Relaxed structures: RaPo3

Films of RaPo3 with (100) faces were cut to different thicknesses. Each has the bulk's composition, and bare surfaces. The in-plane lattice was held at the bulk's, and all atoms relaxed.

RaPo3 (P4/mbm), relaxed in PBEsol:
{"group": "P4/mbm", "cell": {"a": 8.228, "c": 4.452}, "sites": [["Po", "2d", 0, 0.5, 0], ["Po", "4h", 0.1968, 0.6968, 0.5], ["Ra", "2a", 0, 0, 0]]}

The (100) surface of RaPo3 (P4/mbm), 4.1 Å film, relaxed in HSE06:
4
Lattice="8.409 0 0 0 4.4674 0 0 0 16.2447" pbc="T T F"
Po 6.667 2.234 6.634
Po 0 0 8.122
Ra 4.204 0 8.122
Po 1.742 2.234 9.611

The (100) surface of RaPo3 (P4/mbm), 4.1 Å film, relaxed in PBEsol:
4
Lattice="8.228 0 0 0 4.4512 0 0 0 16.2447" pbc="T T F"
Po 6.525 2.226 6.596
Po 0 0 8.122
Ra 4.114 0 8.122
Po 1.703 2.226 9.649

The (100) surface of RaPo3 (P4/mbm), 4.1 Å film, relaxed in r2SCAN:
4
Lattice="8.454 0 0 0 4.5086 0 0 0 16.2447" pbc="T T F"
Po 6.695 2.254 6.63
Po 0 0 8.122
Ra 4.227 0 8.122
Po 1.759 2.254 9.615

The (100) surface of RaPo3 (P4/mbm), 8.2 Å film, relaxed in HSE06:
8
Lattice="8.409 0 0 0 4.4674 0 0 0 20.3589" pbc="T T F"
Po 6.482 2.234 6.348
Po 8.218 0 7.635
Ra 4.601 0 8.736
Po 1.722 2.234 9.078
Po 5.926 2.234 11.281
Ra 0.396 0 11.622
Po 4.014 0 12.724
Po 2.277 2.234 14.011

The (100) surface of RaPo3 (P4/mbm), 8.2 Å film, relaxed in PBEsol:
8
Lattice="8.228 0 0 0 4.4512 0 0 0 20.3589" pbc="T T F"
Po 6.397 2.226 6.396
Po 8.075 0 7.795
Ra 4.427 0 8.614
Po 1.671 2.226 9.291
Po 5.785 2.226 11.068
Ra 0.313 0 11.745
Po 3.961 0 12.564
Po 2.283 2.226 13.963

The (100) surface of RaPo3 (P4/mbm), 8.2 Å film, relaxed in r2SCAN:
8
Lattice="8.454 0 0 0 4.5086 0 0 0 20.3589" pbc="T T F"
Po 6.507 2.254 6.345
Po 8.265 0 7.633
Ra 4.626 0 8.732
Po 1.738 2.254 9.075
Po 5.965 2.254 11.284
Ra 0.399 0 11.627
Po 4.038 0 12.726
Po 2.28 2.254 14.014

The (100) surface of RaPo3 (P4/mbm), 12.3 Å film, relaxed in HSE06:
12
Lattice="8.409 0 0 0 4.4674 0 0 0 24.473" pbc="T T F"
Po 6.357 2.234 6.299
Po 7.956 0 7.809
Ra 4.136 0 8.379
Po 1.335 2.234 9.405
Po 5.865 2.234 10.7
Ra 0 0 12.237
Po 4.204 0 12.237
Po 2.544 2.234 13.773
Po 7.074 2.234 15.068
Ra 4.273 0 16.094
Po 0.453 0 16.664
Po 2.052 2.234 18.174

The (100) surface of RaPo3 (P4/mbm), 12.3 Å film, relaxed in PBEsol:
12
Lattice="8.228 0 0 0 4.4512 0 0 0 24.473" pbc="T T F"
Po 6.314 2.226 6.404
Po 7.888 0 7.967
Ra 4.094 0 8.405
Po 1.408 2.226 9.56
Po 5.778 2.226 10.676
Ra 0 0 12.237
Po 4.114 0 12.237
Po 2.45 2.226 13.797
Po 6.82 2.226 14.913
Ra 4.134 0 16.068
Po 0.34 0 16.506
Po 1.914 2.226 18.069

The (100) surface of RaPo3 (P4/mbm), 12.3 Å film, relaxed in r2SCAN:
12
Lattice="8.454 0 0 0 4.5086 0 0 0 24.473" pbc="T T F"
Po 6.396 2.254 6.269
Po 8.018 0 7.786
Ra 4.173 0 8.361
Po 1.362 2.254 9.389
Po 5.903 2.254 10.697
Ra 0 0 12.237
Po 4.227 0 12.237
Po 2.551 2.254 13.776
Po 7.092 2.254 15.084
Ra 4.281 0 16.112
Po 0.436 0 16.687
Po 2.058 2.254 18.204

The (100) surface of RaPo3 (P4/mbm), 16.5 Å film, relaxed in HSE06:
16
Lattice="8.409 0 0 0 4.4674 0 0 0 28.5872" pbc="T T F"
Po 6.512 2.234 6.236
Po 8.114 0 7.728
Ra 4.32 0 8.357
Po 1.514 2.234 9.31
Po 5.956 2.234 10.698
Ra 0.227 0 12.041
Po 4.301 0 12.306
Po 2.693 2.234 13.855
Po 6.897 2.234 14.732
Po 0.096 0 16.281
Ra 4.431 0 16.546
Po 1.751 2.234 17.889
Po 5.718 2.234 19.277
Ra 0.116 0 20.23
Po 3.909 0 20.859
Po 2.308 2.234 22.352

The (100) surface of RaPo3 (P4/mbm), 16.5 Å film, relaxed in PBEsol:
16
Lattice="8.228 0 0 0 4.4512 0 0 0 28.5872" pbc="T T F"
Po 6.431 2.226 6.403
Po 8 0 7.961
Ra 4.217 0 8.414
Po 1.533 2.226 9.539
Po 5.836 2.226 10.706
Ra 0.153 0 12.154
Po 4.182 0 12.315
Po 2.561 2.226 13.896
Po 6.675 2.226 14.691
Po 0.068 0 16.272
Ra 4.267 0 16.434
Po 1.722 2.226 17.881
Po 5.647 2.226 19.048
Ra 0.103 0 20.174
Po 3.886 0 20.626
Po 2.317 2.226 22.184

The (100) surface of RaPo3 (P4/mbm), 16.5 Å film, relaxed in r2SCAN:
16
Lattice="8.454 0 0 0 4.5086 0 0 0 28.5872" pbc="T T F"
Po 6.546 2.254 6.2
Po 8.168 0 7.7
Ra 4.347 0 8.325
Po 1.531 2.254 9.292
Po 5.99 2.254 10.677
Ra 0.219 0 12.043
Po 4.318 0 12.286
Po 2.698 2.254 13.847
Po 6.925 2.254 14.74
Po 0.091 0 16.301
Ra 4.446 0 16.545
Po 1.763 2.254 17.91
Po 5.758 2.254 19.295
Ra 0.12 0 20.262
Po 3.941 0 20.887
Po 2.319 2.254 22.387
